Relaxed structures from a DFT study of SiH4 adsorbed on bare Ge(100), with buckled dimers (p(2×2))

They can include metastable forms and reference structures, such as a clean host or a free molecule. Learned potentials proposed many of the starting structures, and made any amorphous part.

A slab (Ge56H20Si), relaxed in r2SCAN+rVV10 with the first 32 atoms held:
77
Lattice="11.3135 0 0 0 11.3135 0 0 0 27" pbc="T T F"
H 3.683 0.842 5.007
H 9.322 0.855 5
H 4.815 1.974 5.007
H 10.459 1.992 5
H 0.855 3.665 5
H 6.498 3.683 5.007
H 1.992 4.802 5
H 7.63 4.815 5.007
H 3.665 6.511 5
H 9.34 6.498 5.007
H 4.802 7.649 5
H 10.472 7.63 5.007
H 0.842 9.34 5.007
H 6.511 9.322 5
H 1.974 10.472 5.007
H 7.649 10.459 5
Ge 2.828 0 5.938
Ge 8.485 0 5.938
Ge 0 2.828 5.938
Ge 5.657 2.828 5.938
Ge 2.828 5.657 5.938
Ge 8.485 5.657 5.938
Ge 0 8.485 5.938
Ge 5.657 8.485 5.938
Ge 1.414 1.414 7.353
Ge 7.071 1.414 7.353
Ge 4.243 4.243 7.353
Ge 9.899 4.243 7.353
Ge 1.414 7.071 7.353
Ge 7.071 7.071 7.353
Ge 4.243 9.899 7.353
Ge 9.899 9.899 7.353
Ge 11.305 0.009 8.761
Ge 8.53 2.783 8.757
Ge 2.784 2.874 8.761
Ge 0.012 5.65 8.758
Ge 5.648 5.666 8.761
Ge 2.872 8.441 8.76
Ge 8.44 8.529 8.762
Ge 5.664 11.302 8.758
Ge 4.22 1.431 10.078
Ge 7.095 4.218 10.075
Ge 9.883 7.093 10.078
Ge 1.436 9.877 10.083
Ge 9.92 1.394 10.263
Ge 1.394 4.269 10.264
Ge 4.262 7.052 10.264
Ge 7.044 9.92 10.264
Ge 2.823 0.003 11.472
Ge 5.65 2.828 11.453
Ge 8.486 5.663 11.453
Ge 11.31 8.491 11.472
Ge 8.472 0.008 11.717
Ge 11.305 2.842 11.716
Ge 2.827 5.664 11.727
Ge 5.649 8.487 11.727
Ge 4.225 4.08 13.027
Ge 7.233 7.088 13.026
Ge 1.56 1.464 13.055
Ge 7.098 1.581 13.056
Ge 9.733 4.216 13.055
Ge 1.437 7.229 13.07
Ge 9.848 9.752 13.056
Ge 4.084 9.877 13.069
Ge 4.958 0.709 13.835
Ge 10.605 6.356 13.836
Ge 0.665 10.648 13.832
Ge 6.333 4.981 13.923
Ge 3.275 2.405 14.656
Ge 8.062 3.251 14.698
Ge 8.907 8.038 14.656
Ge 2.347 8.966 14.662
H 3.498 6.079 15.592
H 5.243 7.822 15.598
H 5.83 5.489 15.811
Si 4.775 6.543 16.169
H 4.735 6.579 17.649

A slab (Ge56H20Si), relaxed in r2SCAN+rVV10 with the first 32 atoms held:
77
Lattice="11.3135 0 0 0 11.3135 0 0 0 27" pbc="T T F"
H 3.683 0.842 5.007
H 9.322 0.855 5
H 4.815 1.974 5.007
H 10.459 1.992 5
H 0.855 3.665 5
H 6.498 3.683 5.007
H 1.992 4.802 5
H 7.63 4.815 5.007
H 3.665 6.511 5
H 9.34 6.498 5.007
H 4.802 7.649 5
H 10.472 7.63 5.007
H 0.842 9.34 5.007
H 6.511 9.322 5
H 1.974 10.472 5.007
H 7.649 10.459 5
Ge 2.828 0 5.938
Ge 8.485 0 5.938
Ge 0 2.828 5.938
Ge 5.657 2.828 5.938
Ge 2.828 5.657 5.938
Ge 8.485 5.657 5.938
Ge 0 8.485 5.938
Ge 5.657 8.485 5.938
Ge 1.414 1.414 7.353
Ge 7.071 1.414 7.353
Ge 4.243 4.243 7.353
Ge 9.899 4.243 7.353
Ge 1.414 7.071 7.353
Ge 7.071 7.071 7.353
Ge 4.243 9.899 7.353
Ge 9.899 9.899 7.353
Ge 11.306 0.011 8.758
Ge 8.53 2.784 8.762
Ge 2.784 2.872 8.76
Ge 0.009 5.648 8.761
Ge 5.645 5.664 8.758
Ge 2.873 8.44 8.762
Ge 8.439 8.531 8.757
Ge 5.665 11.305 8.761
Ge 4.221 1.438 10.083
Ge 7.088 4.222 10.077
Ge 9.876 7.096 10.075
Ge 1.438 9.884 10.078
Ge 9.926 1.393 10.264
Ge 1.394 4.261 10.264
Ge 4.262 7.043 10.264
Ge 7.05 9.919 10.263
Ge 5.661 2.825 11.471
Ge 8.485 5.652 11.452
Ge 0.007 8.487 11.453
Ge 2.836 11.311 11.473
Ge 0.006 2.826 11.727
Ge 2.829 5.649 11.727
Ge 5.664 8.471 11.716
Ge 8.498 11.305 11.716
Ge 9.734 4.223 13.026
Ge 1.429 7.231 13.027
Ge 1.571 1.436 13.07
Ge 7.118 1.559 13.053
Ge 4.218 4.083 13.07
Ge 7.236 7.096 13.055
Ge 9.87 9.732 13.055
Ge 4.094 9.845 13.057
Ge 4.989 0.662 13.831
Ge 6.363 4.956 13.835
Ge 0.697 10.604 13.836
Ge 10.635 6.33 13.923
Ge 3.308 2.345 14.663
Ge 8.06 3.273 14.655
Ge 8.906 8.061 14.697
Ge 2.378 8.905 14.657
H 0.415 3.488 15.579
H 2.16 5.231 15.594
H 11.142 5.821 15.806
Si 0.88 4.762 16.161
H 0.912 4.717 17.641

A slab (Ge56H20Si), relaxed in r2SCAN+rVV10 with the first 32 atoms held:
77
Lattice="11.3135 0 0 0 11.3135 0 0 0 27" pbc="T T F"
H 3.683 0.842 5.007
H 9.322 0.855 5
H 4.815 1.974 5.007
H 10.459 1.992 5
H 0.855 3.665 5
H 6.498 3.683 5.007
H 1.992 4.802 5
H 7.63 4.815 5.007
H 3.665 6.511 5
H 9.34 6.498 5.007
H 4.802 7.649 5
H 10.472 7.63 5.007
H 0.842 9.34 5.007
H 6.511 9.322 5
H 1.974 10.472 5.007
H 7.649 10.459 5
Ge 2.828 0 5.938
Ge 8.485 0 5.938
Ge 0 2.828 5.938
Ge 5.657 2.828 5.938
Ge 2.828 5.657 5.938
Ge 8.485 5.657 5.938
Ge 0 8.485 5.938
Ge 5.657 8.485 5.938
Ge 1.414 1.414 7.353
Ge 7.071 1.414 7.353
Ge 4.243 4.243 7.353
Ge 9.899 4.243 7.353
Ge 1.414 7.071 7.353
Ge 7.071 7.071 7.353
Ge 4.243 9.899 7.353
Ge 9.899 9.899 7.353
Ge 11.305 0.009 8.761
Ge 8.53 2.783 8.757
Ge 2.784 2.874 8.761
Ge 0.011 5.65 8.758
Ge 5.647 5.666 8.761
Ge 2.872 8.441 8.76
Ge 8.44 8.53 8.762
Ge 5.664 11.302 8.758
Ge 4.221 1.431 10.077
Ge 7.095 4.219 10.075
Ge 9.883 7.095 10.078
Ge 1.437 9.878 10.083
Ge 9.919 1.394 10.262
Ge 1.393 4.269 10.264
Ge 4.261 7.052 10.264
Ge 7.043 9.92 10.264
Ge 2.823 0.004 11.471
Ge 5.65 2.829 11.453
Ge 8.486 5.664 11.453
Ge 11.31 8.492 11.473
Ge 8.471 0.008 11.716
Ge 11.305 2.842 11.716
Ge 2.826 5.664 11.727
Ge 5.649 8.487 11.727
Ge 4.224 4.079 13.027
Ge 7.232 7.086 13.026
Ge 1.559 1.463 13.054
Ge 7.097 1.581 13.055
Ge 9.732 4.215 13.055
Ge 1.436 7.229 13.07
Ge 9.846 9.752 13.056
Ge 4.083 9.876 13.069
Ge 4.957 0.708 13.835
Ge 10.604 6.355 13.836
Ge 0.662 10.647 13.831
Ge 6.331 4.979 13.923
Ge 3.273 2.405 14.656
Ge 8.061 3.251 14.697
Ge 8.905 8.037 14.656
Ge 2.346 8.967 14.662
H 3.493 6.076 15.59
H 5.236 7.819 15.588
H 5.825 5.487 15.81
Si 4.77 6.543 16.165
H 4.732 6.583 17.644

A slab (Ge56H20Si), relaxed in r2SCAN+rVV10 with the first 32 atoms held:
77
Lattice="11.3135 0 0 0 11.3135 0 0 0 27" pbc="T T F"
H 3.683 0.842 5.007
H 9.322 0.855 5
H 4.815 1.974 5.007
H 10.459 1.992 5
H 0.855 3.665 5
H 6.498 3.683 5.007
H 1.992 4.802 5
H 7.63 4.815 5.007
H 3.665 6.511 5
H 9.34 6.498 5.007
H 4.802 7.649 5
H 10.472 7.63 5.007
H 0.842 9.34 5.007
H 6.511 9.322 5
H 1.974 10.472 5.007
H 7.649 10.459 5
Ge 2.828 0 5.938
Ge 8.485 0 5.938
Ge 0 2.828 5.938
Ge 5.657 2.828 5.938
Ge 2.828 5.657 5.938
Ge 8.485 5.657 5.938
Ge 0 8.485 5.938
Ge 5.657 8.485 5.938
Ge 1.414 1.414 7.353
Ge 7.071 1.414 7.353
Ge 4.243 4.243 7.353
Ge 9.899 4.243 7.353
Ge 1.414 7.071 7.353
Ge 7.071 7.071 7.353
Ge 4.243 9.899 7.353
Ge 9.899 9.899 7.353
Ge 11.307 0.007 8.761
Ge 8.53 2.783 8.761
Ge 2.784 2.874 8.759
Ge 0.008 5.649 8.761
Ge 5.644 5.665 8.757
Ge 2.872 8.44 8.762
Ge 8.44 8.532 8.759
Ge 5.665 11.305 8.761
Ge 4.216 1.434 10.082
Ge 7.083 4.217 10.073
Ge 9.874 7.094 10.077
Ge 1.432 9.872 10.085
Ge 9.925 1.392 10.263
Ge 1.394 4.263 10.263
Ge 4.264 7.047 10.264
Ge 7.05 9.921 10.263
Ge 8.476 5.65 11.447
Ge 5.658 2.821 11.469
Ge 0.005 8.472 11.471
Ge 2.827 11.309 11.47
Ge 0.005 2.827 11.721
Ge 2.832 5.651 11.725
Ge 5.663 8.477 11.718
Ge 8.497 11.306 11.72
Ge 9.735 4.229 13.013
Ge 1.569 1.443 13.066
Ge 7.12 1.564 13.058
Ge 4.22 4.087 13.063
Ge 7.237 7.102 13.053
Ge 1.446 7.224 13.053
Ge 9.872 9.734 13.062
Ge 4.098 9.863 13.055
Ge 4.983 0.685 13.835
Ge 6.363 4.963 13.831
Ge 0.699 10.611 13.835
Ge 10.642 6.324 13.919
Ge 8.064 3.285 14.648
Ge 3.294 2.368 14.664
Ge 8.912 8.055 14.697
Ge 2.389 8.923 14.662
H 0.312 3.418 15.622
H 11.081 5.775 15.829
Si 0.363 4.57 16.546
H 1.752 4.936 16.898
H 10.846 4.347 17.75
